Relaxed structures from a DFT study of Ti (P63/mmc); in tension along [2-1-10]

They can include metastable forms, forms that only their symmetry keeps from distorting, and reference structures, such as a clean host or a free molecule. Many lattices were held, and may come from another functional.

The crystal (Ti), relaxed in r2SCAN with its tensile strain held at 1% and its other strains free:
{"group": "Cmcm", "cell": {"a": 2.965, "b": 5.067, "c": 4.626}, "sites": [["Ti", "4c", 0, 0.3311, 0.25]]}

The crystal (Ti), relaxed in r2SCAN with its tensile strain held at 2.5% and its other strains free:
{"group": "Cmcm", "cell": {"a": 3.009, "b": 5.039, "c": 4.607}, "sites": [["Ti", "4c", 0, 0.1722, 0.75]]}

The crystal (Ti), relaxed in r2SCAN with its tensile strain held at 5% and its other strains free:
{"group": "Cmcm", "cell": {"a": 3.083, "b": 4.989, "c": 4.567}, "sites": [["Ti", "4c", 0, 0.322, 0.25]]}

The crystal (Ti), relaxed in r2SCAN with its tensile strain held at 7.5% and its other strains free:
{"group": "Cmcm", "cell": {"a": 3.156, "b": 4.942, "c": 4.503}, "sites": [["Ti", "4c", 0, 0.1832, 0.75]]}

The crystal (Ti), relaxed in r2SCAN with its tensile strain held at 6.25% and its other strains free:
{"group": "Cmcm", "cell": {"a": 3.119, "b": 4.964, "c": 4.538}, "sites": [["Ti", "4c", 0, 0.3193, 0.25]]}

The crystal (Ti), relaxed in PBEsol with its tensile strain held at 1% and its other strains free:
{"group": "Cmcm", "cell": {"a": 2.931, "b": 5.006, "c": 4.577}, "sites": [["Ti", "4c", 0, 0.3307, 0.75]]}

The crystal (Ti), relaxed in PBEsol with its tensile strain held at 2.5% and its other strains free:
{"group": "Cmcm", "cell": {"a": 2.974, "b": 4.974, "c": 4.558}, "sites": [["Ti", "4c", 0, 0.3269, 0.25]]}

The crystal (Ti), relaxed in PBEsol with its tensile strain held at 5% and its other strains free:
{"group": "Cmcm", "cell": {"a": 3.047, "b": 4.924, "c": 4.506}, "sites": [["Ti", "4c", 0, 0.3209, 0.25]]}

The crystal (Ti), relaxed in PBEsol with its tensile strain held at 7.5% and its other strains free:
{"group": "Cmcm", "cell": {"a": 3.119, "b": 4.878, "c": 4.44}, "sites": [["Ti", "4c", 0, 0.3162, 0.25]]}

The crystal (Ti), relaxed in PBEsol with its tensile strain held at 10% and its other strains free:
{"group": "Cmcm", "cell": {"a": 3.192, "b": 4.829, "c": 4.379}, "sites": [["Ti", "4c", 0, 0.312, 0.25]]}

The crystal (Ti), relaxed in PBEsol with its tensile strain held at 12.5% and its other strains free:
{"group": "Cmcm", "cell": {"a": 3.265, "b": 4.775, "c": 4.323}, "sites": [["Ti", "4c", 0, 0.3075, 0.25]]}

The crystal (Ti), relaxed in PBEsol with its tensile strain held at 3.75% and its other strains free:
{"group": "Cmcm", "cell": {"a": 3.011, "b": 4.949, "c": 4.534}, "sites": [["Ti", "4c", 0, 0.3238, 0.75]]}

The crystal (Ti), relaxed in PBEsol with its tensile strain held at 4.37% and its other strains free:
{"group": "Cmcm", "cell": {"a": 3.029, "b": 4.936, "c": 4.522}, "sites": [["Ti", "4c", 0, 0.3223, 0.75]]}

The crystal (Ti), relaxed in PBEsol with its tensile strain held at 6.15% and its other strains free:
{"group": "Cmcm", "cell": {"a": 3.08, "b": 4.902, "c": 4.476}, "sites": [["Ti", "4c", 0, 0.3185, 0.75]]}

The crystal (Ti), relaxed in RPBE with its tensile strain held at 1% and its other strains free:
{"group": "Cmcm", "cell": {"a": 2.995, "b": 5.118, "c": 4.682}, "sites": [["Ti", "4c", 0, 0.3311, 0.25]]}

The crystal (Ti), relaxed in RPBE with its tensile strain held at 2.5% and its other strains free:
{"group": "Cmcm", "cell": {"a": 3.04, "b": 5.088, "c": 4.663}, "sites": [["Ti", "4c", 0, 0.1723, 0.75]]}

The crystal (Ti), relaxed in RPBE with its tensile strain held at 5% and its other strains free:
{"group": "Cmcm", "cell": {"a": 3.114, "b": 5.037, "c": 4.619}, "sites": [["Ti", "4c", 0, 0.322, 0.25]]}

The crystal (Ti), relaxed in RPBE with its tensile strain held at 7.5% and its other strains free:
{"group": "Cmcm", "cell": {"a": 3.188, "b": 4.989, "c": 4.555}, "sites": [["Ti", "4c", 0, 0.1829, 0.75]]}

The crystal (Ti), relaxed in RPBE with its tensile strain held at 10% and its other strains free:
{"group": "Cmcm", "cell": {"a": 3.262, "b": 4.942, "c": 4.491}, "sites": [["Ti", "4c", 0, 0.3129, 0.25]]}

The crystal (Ti), relaxed in RPBE with its tensile strain held at 6.25% and its other strains free:
{"group": "Cmcm", "cell": {"a": 3.151, "b": 5.012, "c": 4.588}, "sites": [["Ti", "4c", 0, 0.3195, 0.25]]}
